Relaxed structures: Cmcm HfGe2(010) on P-31m Ta2N(0001)

5 cells of HfGe2(010) on 3 of Ta2N(0001), with [101] along [11-20]; the film is strained by +3.4% and −0.7% in the plane and −1.0% along its normal. The learned potential PET-MAD placed the film on the substrate, for up to three pairs of terminations. DFT then relaxed up to 6 Å on each side of the interface, with the rest of the substrate held and the rest of the film rigid, and the same atoms of each slab alone.

The interface (40 Ge, 20 Hf, 27 N and 54 Ta atoms), relaxed in r2SCAN+rVV10:
141
Lattice="5.2791 0 0 -2.6396 13.7156 0 0 0 40.96" pbc="T T F"
N 2.641 1.526 6.597
N 0.004 3.047 6.594
N 0.001 6.098 6.597
N 2.643 7.619 6.594
N 2.641 10.67 6.597
N 0.004 12.19 6.594
Ta 1.799 0.001 7.542
Ta 4.38 1.562 7.544
Ta 1.743 3.018 7.542
Ta -0.84 4.573 7.542
Ta 1.741 6.134 7.544
Ta -0.897 7.59 7.542
Ta 1.799 9.145 7.542
Ta -0.899 10.706 7.544
Ta 1.743 12.162 7.542
N 0.003 0.003 8.774
N 2.642 4.575 8.774
N 0.003 9.147 8.774
Ta 0.882 1.527 9.961
Ta 3.521 3.044 9.957
Ta 0.879 4.571 9.958
Ta 3.522 6.098 9.961
Ta 0.881 7.616 9.957
Ta 3.518 9.142 9.958
Ta 0.882 10.67 9.961
Ta -1.758 12.188 9.957
Ta 0.879 13.714 9.958
N 2.64 1.526 11.198
N 0 3.049 11.197
N 0.001 6.098 11.198
N 2.639 7.621 11.197
N 2.64 10.67 11.198
N 0 12.193 11.197
Ta 1.76 0 12.451
Ta 4.399 1.524 12.451
Ta 1.76 3.048 12.451
Ta -0.88 4.572 12.451
Ta 1.76 6.096 12.451
Ta -0.88 7.62 12.451
Ta 1.76 9.144 12.451
Ta -0.88 10.668 12.451
Ta 1.76 12.191 12.451
N 0 0 13.664
N 2.64 4.572 13.664
N 0 9.144 13.664
Ta 0.885 1.527 14.867
Ta 3.524 3.047 14.867
Ta 0.874 4.578 14.867
Ta 3.519 6.102 14.87
Ta 0.873 7.621 14.877
Ta 3.511 9.146 14.86
Ta 0.87 10.67 14.879
Ta -1.763 12.187 14.873
Ta 0.875 13.712 14.867
N 2.639 1.519 16.119
N -0.002 3.054 16.119
N 0.006 6.106 16.125
N 2.636 7.616 16.116
N 2.634 10.675 16.118
N 0.006 12.182 16.127
Ta 1.744 9.146 17.335
Ta 4.398 1.524 17.356
Ta 1.763 3.053 17.352
Ta -0.859 4.596 17.369
Ta 1.772 6.099 17.381
Ta -0.907 7.626 17.373
Ta -0.909 10.666 17.376
Ta 1.77 12.195 17.387
Ta -0.862 13.694 17.365
N 2.666 4.578 18.56
N -0.016 9.145 18.577
N -2.616 13.714 18.564
Ta 0.948 1.578 19.698
Ta 3.588 3.005 19.71
Ta 0.911 7.574 19.665
Ta 0.917 10.711 19.661
Ta 3.528 0.085 19.807
Ta 0.89 4.493 19.788
Ta 3.561 6.096 19.895
Ta 3.482 9.138 19.9
Ta -1.703 12.2 19.897
Ge -0.4 2.237 21.965
Ge 2.242 2.285 21.966
Ge -0.418 7.68 21.98
Ge 2.227 7.68 21.987
Ge -0.418 10.592 21.978
Ge 2.227 10.587 21.984
Ge -0.454 5.005 22.071
Ge 2.193 5.065 22.088
Ge 2.205 13.198 22.093
Ge -0.441 13.258 22.091
Hf 3.531 3.618 24.149
Hf -1.727 9.135 24.056
Hf 0.9 0.934 24.16
Hf 0.898 6.424 24.234
Hf 0.906 11.843 24.236
Ge 0.905 9.132 24.848
Ge 3.542 0.884 24.867
Ge 0.891 3.672 24.864
Ge 3.538 6.386 24.887
Ge -1.737 11.883 24.889
Ge -0.416 2.272 26.654
Ge 2.224 5.016 26.654
Ge -0.416 7.759 26.654
Ge 2.224 10.502 26.654
Ge -0.416 13.245 26.654
Hf 2.224 2.274 27.33
Hf -0.415 5.017 27.33
Hf 2.224 7.76 27.33
Hf -0.415 10.504 27.33
Hf 2.224 13.247 27.33
Ge 0.903 0.904 29.469
Ge 3.543 0.899 29.472
Ge 0.903 3.643 29.472
Ge 3.542 3.647 29.469
Ge 0.903 6.39 29.469
Ge 3.543 6.386 29.472
Ge -1.737 9.133 29.469
Ge 0.903 9.129 29.472
Ge -1.736 11.872 29.472
Ge 0.903 11.876 29.469
Hf -0.419 2.272 31.589
Hf 2.221 5.015 31.589
Hf -0.419 7.758 31.589
Hf 2.221 10.501 31.589
Hf -0.419 13.244 31.589
Ge 2.219 2.274 32.281
Ge -0.421 5.017 32.281
Ge 2.219 7.76 32.281
Ge -0.421 10.504 32.281
Ge 2.219 13.247 32.281
Hf 3.537 0.9 34.253
Hf 0.898 3.643 34.253
Hf 3.537 6.386 34.253
Hf 0.898 9.129 34.253
Hf -1.742 11.872 34.253
Ge 0.9 0.9 34.431
Ge 3.54 3.643 34.431
Ge 0.9 6.386 34.431
Ge -1.739 9.129 34.431
Ge 0.9 11.872 34.431

The strained slab of Cmcm HfGe2(010) alone (40 Ge and 20 Hf atoms), relaxed in r2SCAN+rVV10:
60
Lattice="5.2791 0 0 -2.6396 13.7156 0 0 0 25.6" pbc="T T F"
Ge 2.236 2.016 6.603
Ge 4.876 2.016 6.564
Ge -0.403 4.761 6.602
Ge 2.236 4.761 6.565
Ge -0.403 7.503 6.566
Ge 2.236 7.503 6.602
Ge -0.403 10.246 6.602
Ge 2.236 10.246 6.564
Ge -0.404 12.991 6.564
Ge 2.237 12.99 6.604
Hf 0.917 0.646 8.875
Hf 3.556 3.389 8.873
Hf 0.916 6.132 8.874
Hf 3.556 8.875 8.874
Hf 0.916 11.618 8.874
Ge 3.556 0.646 9.277
Ge 0.917 3.389 9.278
Ge 3.556 6.132 9.277
Ge 0.916 8.875 9.278
Ge -1.723 11.618 9.278
Ge 4.876 2.017 11.183
Ge 2.237 4.76 11.183
Ge -0.403 7.503 11.183
Ge 2.237 10.246 11.183
Ge -0.403 12.989 11.183
Hf 2.237 2.019 11.859
Hf -0.402 4.762 11.859
Hf 2.237 7.505 11.859
Hf -0.402 10.248 11.859
Hf 2.237 12.991 11.859
Ge 0.916 0.648 13.998
Ge 3.556 0.644 14.001
Ge 0.916 3.387 14.001
Ge 3.555 3.391 13.998
Ge 0.916 6.134 13.998
Ge 3.556 6.13 14.001
Ge 0.916 8.873 14.001
Ge 3.555 8.877 13.998
Ge -1.723 11.616 14.001
Ge 0.916 11.62 13.998
Hf 4.873 2.016 16.118
Hf 2.234 4.759 16.118
Hf -0.406 7.502 16.118
Hf 2.234 10.245 16.118
Hf -0.406 12.989 16.118
Ge 2.232 2.018 16.81
Ge -0.408 4.762 16.81
Ge 2.232 7.505 16.81
Ge -0.408 10.248 16.81
Ge 2.232 12.991 16.81
Hf 3.55 0.644 18.782
Hf 0.911 3.387 18.782
Hf 3.55 6.13 18.782
Hf 0.911 8.873 18.782
Hf -1.729 11.616 18.782
Ge 0.913 0.644 18.96
Ge 3.553 3.387 18.96
Ge 0.913 6.13 18.96
Ge 3.553 8.873 18.96
Ge 0.913 11.617 18.96

The interface (40 Ge, 20 Hf, 27 N and 54 Ta atoms), relaxed in r2SCAN+rVV10:
141
Lattice="5.2791 0 0 -2.6396 13.7156 0 0 0 43.2" pbc="T T F"
N 2.641 1.526 7.507
N 0.004 3.047 7.504
N 0.001 6.098 7.507
N 2.643 7.619 7.504
N 2.641 10.67 7.507
N 0.004 12.19 7.504
Ta 1.799 0.001 8.453
Ta 4.38 1.562 8.454
Ta 1.743 3.018 8.452
Ta -0.84 4.573 8.453
Ta 1.741 6.134 8.454
Ta -0.897 7.59 8.452
Ta 1.799 9.145 8.453
Ta -0.899 10.706 8.454
Ta 1.743 12.162 8.452
N 0.003 0.003 9.685
N 2.642 4.575 9.685
N 0.003 9.147 9.685
Ta 0.882 1.527 10.871
Ta 3.521 3.044 10.867
Ta 0.879 4.571 10.868
Ta 3.522 6.098 10.871
Ta 0.881 7.616 10.867
Ta 3.518 9.142 10.868
Ta 0.882 10.67 10.871
Ta -1.758 12.188 10.867
Ta 0.879 13.714 10.868
N 2.64 1.526 12.108
N 0 3.049 12.108
N 0.001 6.098 12.108
N 2.639 7.621 12.108
N 2.64 10.67 12.108
N 0 12.193 12.108
Ta 1.76 0 13.361
Ta 4.399 1.524 13.361
Ta 1.76 3.048 13.361
Ta -0.88 4.572 13.361
Ta 1.76 6.096 13.361
Ta -0.88 7.62 13.361
Ta 1.76 9.144 13.361
Ta -0.88 10.668 13.361
Ta 1.76 12.191 13.361
N 0 0 14.574
N 2.64 4.572 14.574
N 0 9.144 14.574
Ta 3.508 0 15.775
Ta 0.868 1.525 15.779
Ta 3.51 3.05 15.782
Ta 0.879 4.573 15.78
Ta 3.526 6.099 15.785
Ta 0.885 7.627 15.789
Ta -1.756 9.15 15.783
Ta 0.882 10.67 15.775
Ta -1.76 12.193 15.774
N 2.616 1.527 17.023
N 0.001 3.04 17.027
N 0.006 6.097 17.036
N 2.648 7.636 17.038
N 2.653 10.674 17.026
N -0.019 12.192 17.014
Ta 1.751 12.215 18.234
Ta 4.356 1.52 18.261
Ta 1.757 3.051 18.288
Ta -0.859 4.564 18.268
Ta 1.781 6.105 18.258
Ta -0.863 7.635 18.28
Ta 1.795 9.174 18.297
Ta -0.86 10.675 18.281
Ta -0.914 13.712 18.26
N 2.662 4.554 19.46
N 0.018 9.159 19.48
N 2.594 13.714 19.49
Ta 0.865 1.605 20.589
Ta 0.968 7.65 20.642
Ta -1.939 12.003 20.575
Ta 3.413 0.006 20.696
Ta 0.921 4.703 20.7
Ta 3.659 6.052 20.661
Ta 3.551 2.989 20.767
Ta 3.52 9.027 20.755
Ta 0.773 10.7 20.797
Ge 2.249 1.411 22.809
Ge 2.303 6.898 22.761
Ge 2.015 12.375 22.823
Ge -0.422 4.165 23.065
Hf 2.119 9.663 23.236
Hf -0.589 12.355 23.198
Hf 4.851 1.386 23.252
Hf 2.242 4.113 23.254
Hf -0.348 6.885 23.259
Ge -0.514 9.61 23.286
Ge 0.866 0.017 25.272
Ge 0.982 5.542 25.303
Ge 3.394 8.176 25.28
Ge 0.934 11.061 25.336
Ge 3.454 2.707 25.36
Hf 3.497 0.02 26.122
Hf 0.823 2.787 26.096
Hf 3.607 5.448 26.092
Hf 0.781 8.303 26.089
Hf -1.714 10.956 26.082
Ge 2.188 1.382 28.235
Ge 4.827 1.387 28.232
Ge -0.452 4.125 28.235
Ge 2.187 4.13 28.232
Ge -0.453 6.873 28.232
Ge 2.188 6.869 28.235
Ge -0.452 9.612 28.235
Ge 2.187 9.616 28.232
Ge -0.453 12.359 28.232
Ge 2.188 12.355 28.235
Hf 0.864 0.015 30.375
Hf 3.503 2.759 30.375
Hf 0.864 5.502 30.375
Hf 3.503 8.245 30.375
Hf 0.864 10.988 30.375
Ge 3.503 0.016 31.047
Ge 0.864 2.759 31.047
Ge 3.503 5.502 31.047
Ge 0.864 8.245 31.047
Ge -1.776 10.988 31.047
Ge 4.823 1.382 32.939
Ge 2.183 4.125 32.939
Ge -0.456 6.868 32.939
Ge 2.183 9.611 32.939
Ge -0.456 12.354 32.939
Hf 2.184 1.381 33.273
Hf -0.455 4.124 33.273
Hf 2.184 6.867 33.273
Hf -0.455 9.61 33.273
Hf 2.184 12.354 33.273
Ge 0.867 0.013 35.539
Ge 3.507 2.756 35.539
Ge 0.867 5.499 35.539
Ge 3.506 8.242 35.539
Ge 0.867 10.985 35.539
Ge 3.506 0.023 35.56
Ge 0.867 2.766 35.56
Ge 3.506 5.509 35.56
Ge 0.867 8.252 35.56
Ge -1.773 10.995 35.56

The strained slab of Cmcm HfGe2(010) alone (40 Ge and 20 Hf atoms), relaxed in r2SCAN+rVV10:
60
Lattice="5.2791 0 0 -2.6396 13.7156 0 0 0 25.6" pbc="T T F"
Ge 2.151 1.214 6.476
Ge -0.489 3.957 6.477
Ge 2.151 6.7 6.48
Ge -0.489 9.443 6.474
Ge 2.151 12.186 6.48
Hf 4.791 1.214 6.657
Hf 2.151 3.956 6.657
Hf -0.488 6.7 6.657
Hf 2.151 9.443 6.657
Hf -0.489 12.186 6.657
Ge 3.47 2.583 8.7
Ge 0.83 5.326 8.701
Ge 3.47 8.07 8.7
Ge 0.83 10.812 8.7
Ge -1.809 13.556 8.701
Hf 0.83 2.583 9.484
Hf 3.47 5.327 9.483
Hf 0.831 8.069 9.483
Hf -1.81 10.813 9.483
Hf 0.83 13.556 9.483
Ge 2.15 1.21 11.621
Ge 4.789 1.214 11.618
Ge -0.49 3.953 11.621
Ge 2.149 3.957 11.618
Ge -0.49 6.7 11.618
Ge 2.15 6.696 11.621
Ge -0.49 9.439 11.621
Ge 2.149 9.443 11.618
Ge -0.49 12.186 11.618
Ge 2.15 12.182 11.621
Hf 3.466 2.586 13.76
Hf 0.826 5.329 13.76
Hf 3.466 8.072 13.76
Hf 0.826 10.815 13.76
Hf -1.813 13.558 13.76
Ge 0.826 2.586 14.432
Ge 3.466 5.329 14.432
Ge 0.826 8.072 14.432
Ge -1.813 10.815 14.432
Ge 0.826 13.559 14.432
Ge 4.785 1.209 16.324
Ge 2.146 3.952 16.324
Ge -0.494 6.695 16.324
Ge 2.146 9.438 16.324
Ge -0.494 12.181 16.324
Hf 2.147 1.208 16.659
Hf -0.493 3.951 16.659
Hf 2.147 6.694 16.659
Hf -0.493 9.438 16.659
Hf 2.147 12.181 16.659
Ge 0.829 2.593 18.946
Ge 3.469 2.583 18.925
Ge 0.829 5.326 18.925
Ge 3.469 5.336 18.946
Ge 0.829 8.079 18.946
Ge 3.469 8.069 18.925
Ge -1.811 10.822 18.946
Ge 0.829 10.812 18.925
Ge -1.81 13.556 18.925
Ge 0.829 13.565 18.946

The interface (40 Ge, 20 Hf, 27 N and 54 Ta atoms), relaxed in r2SCAN+rVV10:
141
Lattice="5.2791 0 0 -2.6396 13.7156 0 0 0 43.2" pbc="T T F"
N 2.642 1.527 7.439
N 0.002 6.098 7.439
N 2.642 10.67 7.439
Ta 1.798 0.024 8.405
Ta 4.363 1.557 8.41
Ta 1.758 3.008 8.401
Ta -0.842 4.596 8.405
Ta 1.724 6.129 8.41
Ta -0.882 7.58 8.401
Ta 1.798 9.168 8.405
Ta -0.916 10.701 8.41
Ta 1.758 12.152 8.401
N 0.003 0.004 9.613
N 2.642 4.576 9.613
N 0.002 9.148 9.613
Ta 3.515 0 10.788
Ta 0.887 1.527 10.793
Ta 3.519 3.042 10.786
Ta 0.876 4.572 10.788
Ta 3.526 6.099 10.793
Ta 0.88 7.614 10.786
Ta 3.515 9.144 10.788
Ta 0.887 10.671 10.793
Ta -1.76 12.185 10.786
N 2.642 1.526 12.038
N -0.001 3.049 12.034
N 0.002 6.097 12.038
N 2.639 7.621 12.034
N 2.642 10.669 12.038
N -0.001 12.193 12.034
Ta 1.76 0 13.284
Ta 4.399 1.524 13.284
Ta 1.76 3.048 13.284
Ta -0.88 4.572 13.284
Ta 1.76 6.096 13.284
Ta -0.88 7.62 13.284
Ta 1.76 9.144 13.284
Ta -0.88 10.668 13.284
Ta 1.76 12.191 13.284
N 0 0 14.497
N 2.64 4.572 14.497
N 0 9.144 14.497
Ta 3.519 0 15.71
Ta 0.88 1.524 15.71
Ta 3.519 3.048 15.71
Ta 0.88 4.572 15.71
Ta 3.52 6.096 15.71
Ta 0.88 7.62 15.71
Ta -1.76 9.144 15.71
Ta 0.88 10.668 15.71
Ta -1.76 12.191 15.71
N 2.618 1.528 16.95
N -0.014 6.086 16.946
N -0.007 3.047 16.956
N 2.667 7.636 16.968
N 2.648 10.661 16.967
N -0.013 12.197 16.951
Ta 1.734 0.003 18.201
Ta 4.362 1.536 18.196
Ta 1.747 3.059 18.213
Ta 4.383 4.553 18.208
Ta 1.771 6.101 18.16
Ta -0.833 7.599 18.232
Ta -0.849 10.684 18.208
Ta 1.747 12.213 18.178
Ta 1.805 9.132 18.256
N 5.245 0.012 19.401
N 2.592 4.577 19.391
N 0.063 9.13 19.403
Ta 0.84 1.655 20.51
Ta -1.733 9.124 20.533
Ta 3.473 0.054 20.627
Ta 0.758 4.709 20.55
Ta 3.405 6.176 20.56
Ta -1.878 12.122 20.603
Ta 0.842 10.701 20.708
Ta 3.52 3.162 20.778
Ta 0.925 7.666 20.82
N -0.126 12.264 21.495
N 0.041 3.17 21.776
N 2.727 7.703 21.824
Ge 2.306 1.404 22.676
Ge -0.388 9.557 22.903
Ge 2.292 12.365 23.126
Hf 4.86 1.502 23.218
Hf 1.74 4.051 23.218
Hf -0.883 6.883 23.215
Hf 2.215 9.446 23.2
Hf -0.351 12.343 23.526
Ge 4.384 4.201 24.017
Ge 1.784 6.732 23.997
Ge -1.99 11 25.403
Ge 3.249 0.166 25.53
Ge 0.665 2.752 25.51
Ge 0.465 8.339 25.455
Ge 3.169 5.551 25.794
Hf 0.569 0.021 26.291
Hf 3.279 2.8 26.33
Hf 0.543 5.532 26.345
Hf 3.143 8.292 26.293
Hf 0.675 11.025 26.323
Ge 4.54 1.429 28.45
Ge 1.901 4.172 28.45
Ge -0.739 6.916 28.45
Ge 1.901 9.659 28.45
Ge -0.739 12.402 28.45
Ge 1.901 1.434 28.453
Ge -0.738 4.177 28.453
Ge 1.901 6.92 28.453
Ge -0.738 9.663 28.453
Ge 1.901 12.406 28.453
Hf 3.217 0.057 30.592
Hf 0.578 2.801 30.592
Hf 3.217 5.544 30.592
Hf 0.578 8.287 30.592
Hf -2.062 11.03 30.592
Ge 0.577 0.057 31.264
Ge 3.217 2.8 31.264
Ge 0.577 5.543 31.264
Ge 3.217 8.286 31.264
Ge 0.577 11.029 31.264
Ge 4.537 1.434 33.156
Ge 1.897 4.177 33.156
Ge -0.743 6.92 33.156
Ge 1.897 9.663 33.156
Ge -0.743 12.407 33.156
Hf 1.898 1.435 33.49
Hf -0.742 4.178 33.49
Hf 1.898 6.921 33.49
Hf -0.742 9.664 33.49
Hf 1.898 12.407 33.49
Ge 0.58 0.05 35.778
Ge 3.22 0.06 35.757
Ge 0.581 2.803 35.757
Ge 3.22 2.793 35.778
Ge 0.58 5.536 35.778
Ge 3.22 5.546 35.757
Ge 0.581 8.289 35.757
Ge 3.22 8.279 35.778
Ge -2.059 11.032 35.757
Ge 0.58 11.023 35.778
